Relaxed structures: AlAs0.5625Sb0.4375/AlSb on AlAs0.3125Sb0.6875(001)

Each layer is strained to the substrate's lattice, and an alloy is one quasirandom cell.

Bulk AlAs0.5625Sb0.4375, strained in its (001) plane (16 Al, 9 As and 7 Sb atoms), relaxed in r2SCAN+rVV10:
32
Lattice="8.498 0 0 0 8.498 0 0 0 11.496" pbc="T T T"
Al 0.119 0.118 0.726
Al 4.118 0.003 0.839
Al 0.029 4.139 0.809
Al 4.232 4.239 0.918
As 2.079 0.035 2.232
Sb 6.404 0.023 2.209
As 2.092 4.217 2.218
As 6.415 4.207 2.215
Al 2.017 6.366 3.501
Al 2.11 2.136 3.598
Al 6.501 6.266 3.62
Al 6.38 2.214 3.714
As 0.046 2.141 4.997
As 4.195 2.145 4.986
As 0.06 6.355 5.007
Sb 4.212 6.36 5.002
Al 0.1 0.009 6.331
Al 4.138 0.125 6.43
Al 0.118 4.239 6.352
Al 4.122 4.13 6.455
As 2.084 0.039 7.84
Sb 6.401 0.043 7.837
As 2.083 4.212 7.846
Sb 6.402 4.21 7.839
Al 2.112 6.36 9.141
Al 2.017 2.141 9.255
Al 6.371 6.377 9.339
Al 6.504 2.125 9.456
As 0.072 2.148 10.811
Sb 4.205 2.142 10.8
Sb 0.054 6.359 10.809
Sb 4.184 6.352 10.807

A superlattice of the two layers (48 Al, 15 As and 33 Sb atoms), relaxed in r2SCAN:
96
Lattice="8.498 0 0 0 8.498 0 0 0 36.19" pbc="T T T"
Al 0.101 0.025 0.735
Al 8.495 4.222 0.83
Al 4.14 8.496 0.772
Al 4.254 4.248 0.864
As 2.103 0.018 2.193
Sb 6.387 0.011 2.215
As 2.108 4.233 2.184
As 6.393 4.227 2.236
Al 2.042 6.366 3.503
Al 2.112 2.136 3.568
Al 6.481 6.272 3.65
Al 6.379 2.214 3.709
As 0.053 2.141 4.989
As 4.189 2.145 4.987
As 0.068 6.356 5.003
Sb 4.206 6.362 5.043
Al 0.103 0.011 6.341
Al 0.117 4.238 6.36
Al 4.134 0.135 6.453
Al 4.118 4.122 6.476
As 2.081 0.042 7.862
Sb 6.404 0.046 7.861
As 2.079 4.209 7.867
Sb 6.403 4.207 7.866
Al 2.112 6.359 9.168
Al 2.017 2.141 9.285
Al 6.371 6.378 9.372
Al 6.509 2.124 9.494
Sb 4.2 2.139 10.841
Sb 0.06 6.362 10.847
Sb 4.177 6.354 10.847
As 0.079 2.147 10.851
Al 0.129 0.12 12.272
Al 0.039 4.138 12.348
Al 4.104 0.004 12.388
Al 4.22 4.238 12.459
Sb 6.405 0.026 13.737
As 6.416 4.204 13.736
As 2.074 0.036 13.81
As 2.087 4.215 13.793
Al 6.505 6.26 15.134
Al 2.006 6.363 15.095
Al 2.11 2.138 15.2
Al 6.383 2.217 15.242
Sb 4.244 6.356 16.544
As 0.01 2.145 16.583
As 4.236 2.15 16.563
As 0.017 6.349 16.582
Al 8.495 0.006 17.918
Al 4.255 0.108 17.986
Al 4.227 4.148 18.031
Al 0.024 4.241 17.959
Sb 2.107 0.017 19.538
Sb 6.393 0.019 19.544
Sb 2.105 4.231 19.594
Sb 6.394 4.232 19.552
Al 2.126 6.387 21.128
Al 6.373 6.375 21.115
Al 2.101 2.11 21.165
Al 6.4 2.124 21.152
Sb 4.253 2.12 22.716
Sb 4.252 6.378 22.712
Sb 8.495 6.378 22.712
Sb 8.496 2.12 22.762
Al 4.25 4.25 24.301
Al 0.001 4.261 24.316
Al 4.251 8.497 24.306
Al 8.497 8.486 24.322
Sb 2.129 4.252 25.897
Sb 6.371 4.252 25.897
Sb 2.129 8.495 25.898
Sb 6.37 8.495 25.897
Al 2.125 2.124 27.483
Al 6.374 2.121 27.479
Al 2.126 6.374 27.486
Al 6.373 6.376 27.483
Sb 4.252 2.119 29.069
Sb 8.496 2.119 29.069
Sb 4.253 6.379 29.066
Sb 8.496 6.378 29.07
Al 8.485 4.248 30.647
Al 4.262 4.252 30.64
Al 0.003 -0.001 30.668
Al 4.247 8.494 30.662
Sb 2.129 4.253 32.198
Sb 6.369 4.253 32.249
Sb 2.129 8.493 32.259
Sb 6.37 8.493 32.252
Al 6.36 2.124 33.83
Al 2.14 2.155 33.801
Al 2.124 6.341 33.819
Al 6.373 6.373 33.849
Sb 4.236 2.148 35.421
Sb 0.014 2.151 35.368
Sb 0.013 6.347 35.419
Sb 4.234 6.347 35.422
